Relaxed structures from a DFT study of these cases:
- tetrakis(dimethylamido)hafnium adsorbed on a full inhibitor layer of benzenethiol (bound by PhSH + OH* → C6H5S* + H2O; 4.2 per nm²) on amorphous HfO2 with 6.7 OH per nm²
- the reaction [C6H5S]* + Hf(NMe2)4 → NMe2* + [C6H5S]Hf(NMe2)3 (Hf(NMe2)4 = tetrakis(dimethylamido)hafnium) at a full inhibitor layer of benzenethiol (bound by PhSH + OH* → C6H5S* + H2O; 4.2 per nm²) on amorphous HfO2 with 6.7 OH per nm²
- the reaction Hf(NMe2)4 → HfC8H24N4(H)* (in which the surface's O-H bond parts, with what it took from the surface in brackets; Hf(NMe2)4 = tetrakis(dimethylamido)hafnium) at a full inhibitor layer of benzenethiol (bound by PhSH + OH* → C6H5S* + H2O; 4.2 per nm²) on amorphous HfO2 with 6.7 OH per nm²
- the reaction O-H* + Hf(NMe2)4 → O-Hf(NMe2)3* + HNMe2 (Hf(NMe2)4 = tetrakis(dimethylamido)hafnium) at a full inhibitor layer of benzenethiol (bound by PhSH + OH* → C6H5S* + H2O; 4.2 per nm²) on amorphous HfO2 with 6.7 OH per nm²
- tetrakis(dimethylamido)hafnium adsorbed on a full inhibitor layer of benzenethiol (bound by PhSH + OH* → C6H5S* + H2O; 4.2 per nm²), less one molecule per cell, on amorphous HfO2 with 6.7 OH per nm²
- the reaction Hf(NMe2)4 → HfC8H24N4(H)* (in which the surface's O-H bond parts, with what it took from the surface in brackets; Hf(NMe2)4 = tetrakis(dimethylamido)hafnium) at a full inhibitor layer of benzenethiol (bound by PhSH + OH* → C6H5S* + H2O; 4.2 per nm²), less one molecule per cell, on amorphous HfO2 with 6.7 OH per nm²
- the reaction [C6H5S]* + Hf(NMe2)4 → NMe2* + [C6H5S]Hf(NMe2)3 (Hf(NMe2)4 = tetrakis(dimethylamido)hafnium) at a full inhibitor layer of benzenethiol (bound by PhSH + OH* → C6H5S* + H2O; 4.2 per nm²), less one molecule per cell, on amorphous HfO2 with 6.7 OH per nm²
- the reaction O-H* + Hf(NMe2)4 → O-Hf(NMe2)3* + HNMe2 (Hf(NMe2)4 = tetrakis(dimethylamido)hafnium) at a full inhibitor layer of benzenethiol (bound by PhSH + OH* → C6H5S* + H2O; 4.2 per nm²), less one molecule per cell, on amorphous HfO2 with 6.7 OH per nm²

They can include metastable forms and reference structures, such as a clean host or a free molecule. Learned potentials proposed many of the starting structures, and made any amorphous part.

A slab (C32H54Hf29N4O59S4), relaxed in r2SCAN+rVV10 with the first 49 atoms held:
182
Lattice="11.0452 0 0 -0.3012 10.8186 0 0 0 35" pbc="T T F"
H 3.936 6.808 6
O 4.147 7.473 6.655
H 0.503 1.544 7.021
H 2.618 3.776 7.005
O 1.034 0.885 7.479
O 1.971 3.436 7.627
H 6.892 8.544 7.691
O 1.544 9.102 7.869
O 9.528 8.735 8.066
Hf 3.057 7.979 8.209
H 4.377 10.627 8.22
O 2.018 6.307 8.3
O 4.565 9.685 8.311
O 6.901 8.257 8.61
Hf -0.088 9.996 8.559
O 10.165 4.413 8.75
Hf 2.333 1.742 8.914
O 4.261 1.958 8.916
Hf 1.026 4.792 8.981
H 6.879 6.044 8.958
O 9.872 0.572 9.287
O 6.962 5.309 9.578
O 7.571 2.533 9.751
Hf 8.725 8.243 9.782
O 1.72 0.124 9.932
Hf 5.617 9.168 10.042
O 1.548 3.061 10.13
Hf 8.717 4.309 10.109
O 3.958 7.954 10.117
Hf 5.618 2.347 10.356
O 9.403 6.454 10.389
O 10.53 9.066 10.431
O 5.564 0.263 10.567
Hf 8.797 1.012 10.78
O 7.66 9.826 10.836
O 0.983 5.385 10.872
O 5.046 4.194 10.951
O 6.887 7.56 10.973
O 9.74 2.813 11.216
Hf 6.206 5.764 11.69
O 1.466 8.172 11.661
Hf 0.733 10.249 11.7
Hf -0.152 6.857 11.828
Hf 0.517 3.438 11.92
O 7.726 4.499 11.956
O 4.279 2.079 12.061
O 6.846 1.814 12.203
Hf 3.387 7.977 12.179
O 5.192 9.052 12.168
O 9.991 0.191 12.249
O 1.02 1.506 12.358
O 4.176 6.143 12.356
O 10.284 5.044 12.609
O 2.811 10.205 12.589
Hf 5.136 0.303 12.684
Hf 7.379 8.695 12.745
Hf 4.005 3.95 12.764
O 9.41 8.122 12.806
O 2.036 4.112 13.164
O 6.828 6.868 13.425
O 6.671 10.439 13.523
Hf 7.434 3.17 13.585
O 5.773 4.356 13.561
O 0.45 9.918 13.723
O 0.396 6.862 13.926
Hf 10.797 1.084 13.99
O -0.041 3.163 14.231
O 2.976 8.108 14.25
O 8.858 1.781 14.263
O 3.82 2.815 14.57
Hf 10.258 5.152 14.602
O 4.446 0.148 14.657
O 8.274 4.742 14.834
H 5.515 5.286 14.756
Hf 10.152 8.611 14.752
Hf 2.236 10.11 14.758
O 7.899 8.724 14.911
O 6.496 1.887 14.998
Hf 7.903 0.209 15.142
O 1.577 1.231 15.079
Hf 1.895 3.378 15.109
O 3.172 5.203 15.327
Hf 7.507 6.68 15.343
O 9.603 10.538 15.342
Hf 1.9 6.856 15.419
O 5.64 5.814 15.606
O 9.53 6.845 15.642
Hf 4.734 1.761 15.949
O 0.76 5.02 15.877
O 0.929 8.637 15.862
H 8.798 2.19 16.757
O 3.046 3.186 16.961
O 5.534 3.428 17.021
Hf 4.282 5.13 17.015
H 6.496 3.532 17.058
O 3.043 6.882 17.198
S 3.108 10.678 17.238
H 0.182 10.557 17.322
S 6.86 0.009 17.44
C 8.332 2.375 17.722
H 2.745 2.887 17.836
S 6.625 6.747 17.754
H 3.044 7.507 17.932
H 9.377 4.231 17.951
H 9.05 8.321 17.956
C 0.833 0.332 18.155
C 2.2 0.548 18.331
C 7.423 1.468 18.281
H 1.386 5.227 18.339
C 8.669 3.54 18.399
H 9.918 0.667 18.94
C 8.679 8.131 18.957
C 10.975 0.86 19.07
C 7.517 7.377 19.138
C 2.649 1.297 19.426
C 1.329 5.256 19.42
H 10.28 5.682 19.398
C 6.891 1.735 19.544
H 3.712 1.454 19.58
C 8.116 3.812 19.645
S 4.093 4.821 19.553
H 4.037 9.706 19.566
H 4.327 7.984 19.893
H 10.273 9.198 19.906
H 6.194 1.031 19.986
C 0.099 5.492 20.022
C 0.37 1.62 20.148
C 9.362 8.632 20.057
H 1.571 9.401 20.06
C 7.237 2.901 20.215
H 8.361 4.728 20.164
C 2.477 5.083 20.202
C 1.731 1.836 20.322
H 1.889 7.673 20.314
C 7.052 7.126 20.433
C 4.222 8.976 20.366
H 6.157 6.53 20.57
H 10.701 2.044 20.845
C 1.882 8.655 20.806
H 5.196 9.215 20.81
H 2.089 2.435 21.15
H 6.8 3.106 21.185
C 8.887 8.406 21.343
C -0.025 5.519 21.406
N 3.177 8.971 21.368
C 7.731 7.655 21.524
C 2.342 5.103 21.597
H 1.119 8.614 21.588
H 10.058 5.71 21.865
H 4.864 2.236 22.086
H 6.995 0.725 22.228
H 3.221 4.95 22.211
C 1.105 5.311 22.189
H 9.421 8.804 22.198
H 7.349 7.474 22.522
H 1.69 0.365 22.575
H 4.683 6.562 22.758
C 4.628 1.779 23.061
N 5.108 0.419 23.171
C 6.555 0.353 23.166
H 3.541 1.821 23.182
H 1.03 5.327 23.271
Hf 3.607 9.57 23.253
H 6.592 10.138 23.292
H -0.011 10.388 23.285
C 1.259 0.033 23.528
H 5.064 2.429 23.837
C 4.943 6.727 23.806
H 6.013 6.5 23.935
H 6.99 0.95 23.984
H 1.053 0.931 24.131
N 4.635 8.085 24.187
N 1.845 9.924 24.198
H 4.393 5.991 24.414
H 0.335 8.86 25.224
C 1.276 9.397 25.416
C 5.123 8.411 25.513
H 6.218 8.315 25.583
H 4.874 9.448 25.776
H 1.968 8.697 25.889
H 1.052 10.194 26.141
H 4.686 7.762 26.288

A slab (C32H54Hf29N4O59S4), relaxed in r2SCAN+rVV10 with the first 49 atoms held:
182
Lattice="11.0452 0 0 -0.3012 10.8186 0 0 0 35" pbc="T T F"
H 3.936 6.808 6
O 4.147 7.473 6.655
H 0.503 1.544 7.021
H 2.618 3.776 7.005
O 1.034 0.885 7.479
O 1.971 3.436 7.627
H 6.892 8.544 7.691
O 1.544 9.102 7.869
O 9.528 8.735 8.066
Hf 3.057 7.979 8.209
H 4.377 10.627 8.22
O 2.018 6.307 8.3
O 4.565 9.685 8.311
O 6.901 8.257 8.61
Hf -0.088 9.996 8.559
O 10.165 4.413 8.75
Hf 2.333 1.742 8.914
O 4.261 1.958 8.916
Hf 1.026 4.792 8.981
H 6.879 6.044 8.958
O 9.872 0.572 9.287
O 6.962 5.309 9.578
O 7.571 2.533 9.751
Hf 8.725 8.243 9.782
O 1.72 0.124 9.932
Hf 5.617 9.168 10.042
O 1.548 3.061 10.13
Hf 8.717 4.309 10.109
O 3.958 7.954 10.117
Hf 5.618 2.347 10.356
O 9.403 6.454 10.389
O 10.53 9.066 10.431
O 5.564 0.263 10.567
Hf 8.797 1.012 10.78
O 7.66 9.826 10.836
O 0.983 5.385 10.872
O 5.046 4.194 10.951
O 6.887 7.56 10.973
O 9.74 2.813 11.216
Hf 6.206 5.764 11.69
O 1.466 8.172 11.661
Hf 0.733 10.249 11.7
Hf -0.152 6.857 11.828
Hf 0.517 3.438 11.92
O 7.726 4.499 11.956
O 4.279 2.079 12.061
O 6.846 1.814 12.203
Hf 3.387 7.977 12.179
O 5.192 9.052 12.168
O 9.996 0.19 12.246
O 1.023 1.507 12.358
O 4.178 6.145 12.355
O 10.284 5.043 12.612
O 2.814 10.204 12.595
Hf 5.14 0.306 12.688
Hf 7.379 8.697 12.747
Hf 4.003 3.949 12.761
O 9.409 8.124 12.812
O 2.034 4.115 13.162
O 6.84 6.866 13.427
O 6.672 10.44 13.528
Hf 7.432 3.173 13.582
O 5.772 4.362 13.55
O 0.45 9.914 13.724
O 0.394 6.858 13.928
Hf 10.802 1.078 13.99
O -0.042 3.159 14.234
O 8.858 1.777 14.252
O 2.978 8.101 14.251
O 3.822 2.813 14.559
Hf 10.255 5.151 14.605
O 4.454 0.144 14.666
H 5.521 5.277 14.726
O 8.27 4.747 14.831
Hf 10.149 8.608 14.757
Hf 2.241 10.105 14.759
O 7.889 8.724 14.926
O 6.483 1.899 14.971
Hf 7.904 0.227 15.144
O 1.581 1.222 15.077
Hf 1.898 3.37 15.105
O 3.174 5.198 15.326
Hf 7.497 6.681 15.348
O 9.599 10.537 15.341
Hf 1.902 6.848 15.416
O 5.635 5.81 15.579
O 9.525 6.843 15.649
O 0.762 5.014 15.879
O 0.929 8.627 15.858
Hf 4.728 1.762 15.956
H 8.972 2.278 16.657
O 3.06 3.137 16.931
O 5.542 3.434 17.023
H 6.503 3.545 17.048
Hf 4.289 5.133 17.006
O 3.046 6.871 17.205
S 3.119 10.644 17.241
H 0.234 10.274 17.328
S 6.911 0.24 17.486
C 8.563 2.519 17.633
H 2.763 2.882 17.822
H 9.796 4.269 17.819
S 6.53 6.695 17.757
H 3.05 7.516 17.923
C 0.817 0.113 18.137
C 7.6 1.703 18.237
C 2.158 0.452 18.319
C 9.031 3.656 18.287
H 8.667 8.579 18.262
H 1.353 5.475 18.472
H 9.861 0.355 18.844
C 10.901 0.618 19
C 7.27 7.27 19.248
C 8.304 8.207 19.214
C 2.523 1.283 19.381
H 3.565 1.536 19.54
C 7.114 2.052 19.5
C 8.542 3.995 19.541
S 4.003 4.605 19.52
H 2.527 8.976 19.542
C 1.369 5.543 19.553
H 10.444 6.37 19.646
H 4.63 10.511 19.623
H 6.354 1.438 19.963
C 0.211 1.466 20.045
C 7.582 3.19 20.14
H 8.902 4.877 20.05
H 3.588 7.664 20.126
H 5.504 9.079 20.144
C 1.547 1.795 20.233
C 0.252 6.027 20.221
C 2.509 5.161 20.267
C 2.959 8.511 20.443
C 8.853 8.673 20.402
H 9.665 9.389 20.368
H 5.998 6.068 20.493
C 6.8 6.797 20.476
C 4.896 9.917 20.509
H 10.495 1.87 20.7
H 1.837 2.459 21.037
H 2.129 8.092 21.02
H 7.18 3.458 21.11
N 3.729 9.45 21.227
H 5.532 10.522 21.16
C 0.222 6.085 21.61
C 8.373 8.221 21.626
C 2.47 5.215 21.667
C 7.352 7.277 21.656
H 4.003 1.72 21.979
H 10.388 6.458 22.12
H 3.348 4.916 22.227
H 10.568 10.456 22.2
H 5.718 2.027 22.272
C 1.336 5.662 22.328
H 8.797 8.598 22.548
H 0.48 9.007 22.537
H 6.979 6.91 22.605
C 4.751 1.865 22.772
C 0.161 9.97 22.954
H 0.555 1.811 23.131
H 4.647 7.361 23.095
Hf 3.204 10.089 23.09
H 4.488 2.8 23.29
N 1.294 10.794 23.305
H 1.33 5.696 23.412
N 4.79 0.724 23.664
C 1.179 1.249 23.845
H 10.573 9.754 23.83
H 2.045 1.868 24.092
C 4.22 7.325 24.099
H 3.642 6.392 24.185
H 6.797 0.98 24.271
N 3.389 8.486 24.335
C 5.789 0.856 24.696
H 0.582 1.128 24.762
H 5.045 7.255 24.825
H 5.601 1.728 25.339
H 5.496 10.785 25.328
H 2.04 7.488 25.627
C 2.68 8.384 25.595
H 2.04 9.256 25.751
H 3.37 8.316 26.449

A slab (C24H30Hf28O59S4), relaxed in r2SCAN+rVV10 with the first 49 atoms held:
145
Lattice="11.0452 0 0 -0.3012 10.8186 0 0 0 30" pbc="T T F"
H 3.936 6.808 6
O 4.147 7.473 6.655
H 0.503 1.544 7.021
H 2.618 3.776 7.005
O 1.034 0.885 7.479
O 1.971 3.436 7.627
H 6.892 8.544 7.691
O 1.544 9.102 7.87
O 9.528 8.735 8.066
Hf 3.057 7.979 8.209
H 4.377 10.627 8.22
O 2.018 6.307 8.3
O 4.565 9.685 8.312
O 6.901 8.257 8.61
Hf -0.088 9.996 8.559
O 10.165 4.413 8.75
Hf 2.333 1.742 8.914
O 4.261 1.958 8.916
Hf 1.026 4.792 8.981
H 6.879 6.044 8.958
O 9.872 0.572 9.287
O 6.962 5.309 9.578
O 7.571 2.533 9.751
Hf 8.725 8.243 9.782
O 1.72 0.124 9.932
Hf 5.617 9.168 10.042
O 1.548 3.061 10.13
Hf 8.717 4.309 10.109
O 3.958 7.954 10.117
Hf 5.618 2.347 10.356
O 9.403 6.454 10.389
O 10.53 9.066 10.431
O 5.564 0.263 10.567
Hf 8.797 1.012 10.78
O 7.66 9.826 10.836
O 0.983 5.385 10.872
O 5.046 4.194 10.951
O 6.887 7.56 10.973
O 9.74 2.813 11.216
Hf 6.206 5.764 11.69
O 1.466 8.172 11.661
Hf 0.733 10.249 11.7
Hf -0.152 6.857 11.828
Hf 0.517 3.438 11.92
O 7.726 4.499 11.956
O 4.279 2.079 12.061
O 6.846 1.814 12.203
Hf 3.387 7.977 12.179
O 5.192 9.052 12.168
O 9.975 0.174 12.244
O 1.009 1.491 12.361
O 4.145 6.14 12.375
O 10.309 5.039 12.647
O 2.817 10.199 12.591
Hf 5.153 0.322 12.684
Hf 4.007 3.948 12.746
O 9.374 8.119 12.774
Hf 7.352 8.707 12.759
O 2.05 4.062 13.173
O 6.787 6.877 13.417
Hf 7.408 3.197 13.601
O 5.777 4.403 13.55
O 6.632 10.446 13.592
O 0.433 9.886 13.71
O 0.384 6.905 13.911
Hf 10.747 1.046 13.968
O 8.823 1.747 14.242
O -0.053 3.113 14.244
O 3.002 8.127 14.26
O 4.378 0.361 14.615
O 3.856 3.051 14.64
Hf 10.377 5.134 14.629
Hf 10.107 8.586 14.712
Hf 2.262 10.146 14.71
O 8.326 4.751 14.76
O 7.899 8.686 14.904
H 5.358 5.329 15.023
O 1.537 1.125 15.055
O 6.49 2.001 15.054
Hf 1.9 3.16 15.132
Hf 7.905 0.243 15.188
Hf 7.51 6.589 15.285
O 9.573 10.524 15.351
Hf 1.898 7.015 15.498
O 1.165 5.035 15.607
O 9.552 6.817 15.6
O 5.6 5.894 15.791
O 0.88 8.652 15.889
Hf 4.737 1.842 16.08
O 2.967 2.675 16.855
O 3.154 6.55 16.917
H 8.664 3.746 17.058
S 3.368 10.402 17.103
O 5.332 3.569 17.346
S 6.98 0.89 17.462
H 10.09 1.728 17.463
H 6.285 3.52 17.504
C 9.651 3.848 17.495
C 10.445 2.723 17.717
H 0.542 9.872 17.675
H 2.976 3.01 17.799
Hf 4.586 5.571 17.764
H 9.507 5.961 17.766
S 6.976 6.749 17.819
C 10.119 5.092 17.908
C 0.643 2.87 18.308
H 1.247 1.998 18.494
C 0.325 5.245 18.49
C 0.987 10.349 18.538
C 2.341 10.691 18.517
H 9.157 8.501 18.625
H 5.41 9.283 18.583
C 1.143 4.134 18.664
H 0.672 6.227 18.791
C 7.111 0.04 19.021
S 2.781 4.244 19.315
C 7.944 6.851 19.289
C 6.055 9.73 19.328
C 8.982 7.774 19.413
C 3.216 0.493 19.629
H 4.265 0.766 19.614
O 4.773 6.382 19.554
H 10.203 10.434 19.648
H 8.519 1.503 19.738
C 0.219 10.655 19.654
C 7.941 0.619 19.985
H 3.984 6.257 20.093
H 6.894 5.223 20.213
C 7.712 5.924 20.305
C 9.804 7.735 20.532
H 10.631 8.429 20.612
C 6.127 9.186 20.605
C 2.44 0.78 20.745
C 1.089 0.456 20.761
H 5.553 8.292 20.817
C 8.009 0.06 21.254
C 8.522 5.914 21.431
C 9.579 6.808 21.542
H 0.478 0.705 21.62
H 2.894 1.282 21.59
C 6.95 9.756 21.567
H 8.652 0.511 22.001
H 8.334 5.188 22.214
H 10.23 6.779 22.408
H 7.011 9.32 22.557

A slab (C32H54Hf29N4O59S4), relaxed in r2SCAN+rVV10 with the first 49 atoms held:
182
Lattice="11.0452 0 0 -0.3012 10.8186 0 0 0 35" pbc="T T F"
H 3.936 6.808 6
O 4.147 7.473 6.655
H 0.503 1.544 7.021
H 2.618 3.776 7.005
O 1.034 0.885 7.479
O 1.971 3.436 7.627
H 6.892 8.544 7.691
O 1.544 9.102 7.869
O 9.528 8.735 8.066
Hf 3.057 7.979 8.209
H 4.377 10.627 8.22
O 2.018 6.307 8.3
O 4.565 9.685 8.311
O 6.901 8.257 8.61
Hf -0.088 9.996 8.559
O 10.165 4.413 8.75
Hf 2.333 1.742 8.914
O 4.261 1.958 8.916
Hf 1.026 4.792 8.981
H 6.879 6.044 8.958
O 9.872 0.572 9.287
O 6.962 5.309 9.578
O 7.571 2.533 9.751
Hf 8.725 8.243 9.782
O 1.72 0.124 9.932
Hf 5.617 9.168 10.042
O 1.548 3.061 10.13
Hf 8.717 4.309 10.109
O 3.958 7.954 10.117
Hf 5.618 2.347 10.356
O 9.403 6.454 10.389
O 10.53 9.066 10.431
O 5.564 0.263 10.567
Hf 8.797 1.012 10.78
O 7.66 9.826 10.836
O 0.983 5.385 10.872
O 5.046 4.194 10.951
O 6.887 7.56 10.973
O 9.74 2.813 11.216
Hf 6.206 5.764 11.69
O 1.466 8.172 11.661
Hf 0.733 10.249 11.7
Hf -0.152 6.857 11.828
Hf 0.517 3.438 11.92
O 7.726 4.499 11.956
O 4.279 2.079 12.061
O 6.846 1.814 12.203
Hf 3.387 7.977 12.179
O 5.192 9.052 12.168
O 9.973 0.174 12.245
O 1.007 1.492 12.36
O 4.146 6.138 12.373
O 2.815 10.198 12.585
Hf 5.154 0.322 12.681
Hf 4.005 3.95 12.741
O 10.312 5.042 12.652
O 9.374 8.113 12.773
Hf 7.355 8.71 12.758
O 2.05 4.062 13.17
O 6.774 6.885 13.427
O 5.779 4.391 13.538
Hf 7.412 3.192 13.604
O 6.632 10.451 13.586
O 0.43 9.883 13.708
O 0.38 6.91 13.92
Hf 10.745 1.045 13.969
O 8.82 1.737 14.248
O -0.056 3.118 14.244
O 3.009 8.126 14.256
O 4.375 0.36 14.609
O 3.857 3.061 14.642
Hf 10.378 5.149 14.635
Hf 10.112 8.576 14.715
Hf 2.259 10.139 14.702
O 8.326 4.761 14.754
O 7.902 8.703 14.89
O 1.54 1.122 15.044
H 5.397 5.226 15.024
O 6.486 1.996 15.059
Hf 1.894 3.16 15.122
Hf 7.909 0.222 15.189
Hf 7.488 6.59 15.289
O 9.582 10.522 15.358
Hf 1.936 7.018 15.528
O 1.183 5.047 15.617
O 9.538 6.822 15.614
O 5.647 5.781 15.798
O 0.893 8.65 15.889
Hf 4.725 1.84 16.07
O 2.938 2.644 16.848
H 8.521 3.367 16.877
O 3.218 6.649 16.947
S 3.353 10.393 17.095
H 10.136 1.506 17.321
C 9.481 3.57 17.336
O 5.289 3.546 17.381
S 6.96 0.878 17.456
C 10.381 2.533 17.578
H 9.114 5.661 17.615
H 0.481 9.951 17.6
H 6.186 3.388 17.71
C 9.817 4.855 17.745
H 2.928 3.049 17.763
Hf 4.618 5.562 17.804
S 6.789 7.159 17.775
C 0.546 2.807 18.188
C 0 5.138 18.335
H 1.228 2.001 18.393
C 0.92 4.113 18.537
C 0.926 10.427 18.463
C 2.287 10.733 18.463
H 0.236 6.159 18.61
H 8.798 8.905 18.856
H 5.29 9.504 18.89
C 7.16 0.145 19.064
S 2.549 4.374 19.162
C 7.876 6.991 19.165
H 2.533 7.4 19.209
H 8.748 1.521 19.52
C 8.775 8.012 19.47
C 6.028 9.954 19.542
C 3.157 0.528 19.581
H 4.211 0.775 19.577
H 10.141 10.531 19.559
C 0.157 10.742 19.575
H 7.149 5.044 19.722
O 4.824 5.859 19.689
H 4.982 2.999 19.817
C 8.121 0.722 19.897
C 7.846 5.838 19.95
C 2.024 7.654 20.137
H 1.675 8.686 20.094
H 6.719 2.947 20.198
H 1.159 7.004 20.254
C 5.701 2.838 20.623
C 9.599 7.894 20.582
C 1.022 0.535 20.689
C 2.379 0.842 20.686
H 10.278 8.699 20.833
H 5.623 1.783 20.933
C 6.168 9.532 20.859
C 8.692 5.718 21.041
H 3.731 8.044 21.12
C 8.239 0.298 21.213
H 5.556 8.72 21.231
H 0.898 5.237 21.344
N 2.921 7.452 21.282
C 9.555 6.754 21.374
H 0.408 0.788 21.546
H 2.836 1.352 21.527
H 8.656 4.818 21.644
Hf 4.134 5.315 21.565
N 5.47 3.734 21.723
C 7.11 10.113 21.698
H 0.74 3.537 21.777
H 8.971 0.766 21.861
C 1.089 4.521 22.143
H 6.659 6.884 22.098
H 10.19 6.675 22.247
H 1.836 8.931 22.364
N 2.479 4.499 22.513
C 2.274 7.937 22.512
H 7.342 3.307 22.621
H 7.206 9.775 22.722
H 1.487 7.238 22.797
C 6.264 3.339 22.86
H 0.445 4.788 22.999
C 6.292 6.834 23.124
H 6.001 2.325 23.21
N 4.96 6.278 23.179
H 2.344 2.547 23.336
H 3.005 7.976 23.315
H 6.32 7.852 23.545
C 2.684 3.564 23.599
H 6.125 4.032 23.691
H 7.019 6.235 23.699
H 3.738 3.496 23.875
H 2.12 3.857 24.5
C 4.469 6.288 24.54
H 3.442 5.927 24.586
H 4.496 7.302 24.971
H 5.085 5.655 25.201

A slab (C30H47Hf29N3O59S4), relaxed in r2SCAN+rVV10 with the first 49 atoms held:
172
Lattice="11.0452 0 0 -0.3012 10.8186 0 0 0 35" pbc="T T F"
H 3.936 6.808 6
O 4.147 7.473 6.655
H 0.503 1.544 7.021
H 2.618 3.776 7.005
O 1.034 0.885 7.479
O 1.971 3.436 7.627
H 6.892 8.544 7.691
O 1.544 9.102 7.869
O 9.528 8.735 8.066
Hf 3.057 7.979 8.209
H 4.377 10.627 8.22
O 2.018 6.307 8.3
O 4.565 9.685 8.311
O 6.901 8.257 8.61
Hf -0.088 9.996 8.559
O 10.165 4.413 8.75
Hf 2.333 1.742 8.914
O 4.261 1.958 8.916
Hf 1.026 4.792 8.981
H 6.879 6.044 8.958
O 9.872 0.572 9.287
O 6.962 5.309 9.578
O 7.571 2.533 9.751
Hf 8.725 8.243 9.782
O 1.72 0.124 9.932
Hf 5.617 9.168 10.042
O 1.548 3.061 10.13
Hf 8.717 4.309 10.109
O 3.958 7.954 10.117
Hf 5.618 2.347 10.356
O 9.403 6.454 10.389
O 10.53 9.066 10.431
O 5.564 0.263 10.567
Hf 8.797 1.012 10.78
O 7.66 9.826 10.836
O 0.983 5.385 10.872
O 5.046 4.194 10.951
O 6.887 7.56 10.973
O 9.74 2.813 11.216
Hf 6.206 5.764 11.69
O 1.466 8.172 11.661
Hf 0.733 10.249 11.7
Hf -0.152 6.857 11.828
Hf 0.517 3.438 11.92
O 7.726 4.499 11.956
O 4.279 2.079 12.061
O 6.846 1.814 12.203
Hf 3.387 7.977 12.179
O 5.192 9.052 12.168
O 9.974 0.173 12.244
O 1.007 1.493 12.361
O 4.147 6.138 12.374
O 2.812 10.199 12.587
Hf 5.151 0.32 12.683
Hf 4.004 3.948 12.742
O 10.314 5.042 12.65
O 9.377 8.112 12.775
Hf 7.357 8.712 12.758
O 2.048 4.068 13.172
O 6.776 6.887 13.429
O 5.781 4.386 13.532
Hf 7.418 3.186 13.603
O 6.628 10.447 13.59
O 0.431 9.883 13.711
O 0.379 6.911 13.922
Hf 10.744 1.044 13.97
O 8.82 1.733 14.248
O -0.058 3.118 14.244
O 2.996 8.131 14.253
O 4.369 0.354 14.606
O 3.858 3.064 14.645
Hf 10.377 5.146 14.633
Hf 10.115 8.579 14.72
Hf 2.254 10.142 14.713
O 8.335 4.755 14.754
O 7.914 8.705 14.888
O 1.539 1.126 15.042
H 5.469 5.158 14.982
O 6.485 1.994 15.052
Hf 1.893 3.162 15.117
Hf 7.909 0.217 15.194
Hf 7.502 6.595 15.289
O 9.584 10.522 15.358
Hf 1.922 7.021 15.522
O 1.169 5.042 15.633
O 9.546 6.818 15.628
O 5.695 5.709 15.773
O 0.893 8.661 15.906
Hf 4.733 1.826 16.072
O 2.931 2.644 16.843
H 8.473 3.188 16.899
O 3.246 6.641 16.887
S 3.406 10.412 17.101
H 10.137 1.383 17.366
C 9.419 3.423 17.368
O 5.286 3.5 17.406
S 6.965 0.866 17.459
C 10.35 2.418 17.617
H 8.965 5.503 17.644
Hf 4.637 5.533 17.714
S 6.747 7.209 17.73
H 2.913 3.02 17.759
H 6.175 3.342 17.753
C 9.702 4.724 17.769
H 0.717 9.731 18.036
H 9.301 8.506 18.072
C 0.509 2.729 18.229
C -0.119 5.046 18.344
H 1.215 1.941 18.439
C 0.829 4.054 18.553
H 0.109 6.07 18.608
C 2.505 10.787 18.576
H 5.265 9.483 18.817
C 1.206 10.332 18.796
C 9.113 7.894 18.949
C 7.171 0.074 19.041
S 2.465 4.44 19.089
C 7.925 7.175 19.062
H 4.442 1.131 19.369
C 3.434 0.766 19.539
C 6.038 9.863 19.47
H 8.784 1.407 19.554
O 4.771 5.698 19.607
H -0.024 8.29 19.837
C 8.159 0.585 19.884
C 10.071 7.787 19.95
C 0.545 10.692 19.966
H 10.566 10.375 20.119
C 7.685 6.4 20.197
H 6.744 5.875 20.287
H 6.068 3.68 20.494
C 2.77 1.105 20.709
C 6.227 9.313 20.732
H 2.474 7.873 20.825
C 1.473 0.654 20.928
H 5.609 8.476 21.042
C 8.328 0.037 21.149
H 1.091 3.406 21.133
C 9.846 7.008 21.077
C 8.641 6.329 21.201
Hf 3.619 5.415 21.304
H 3.26 1.748 21.433
H 5.759 2.246 21.494
C 5.935 3.334 21.521
H 3.472 9.16 21.503
C 7.223 9.803 21.57
C 2.976 8.209 21.746
H 9.095 0.436 21.804
H 0.947 0.931 21.833
H 10.617 6.919 21.832
H 10.875 4.348 21.94
C 0.854 3.952 22.044
H 6.884 3.484 22.058
H 8.441 5.722 22.077
N 4.833 4.029 22.161
N 3.907 7.206 22.223
N 1.818 4.999 22.305
H 2.182 8.428 22.48
H 7.375 9.361 22.547
H 0.826 3.224 22.873
H 5.144 8.548 23.288
C 4.592 7.606 23.427
H 4.417 2.439 23.5
C 4.62 3.522 23.503
C 1.48 5.618 23.572
H 0.452 6.02 23.576
H 5.304 6.836 23.73
H 2.16 6.434 23.814
H 3.773 4.021 23.977
H 5.507 3.679 24.135
H 3.895 7.774 24.265
H 1.517 4.89 24.401
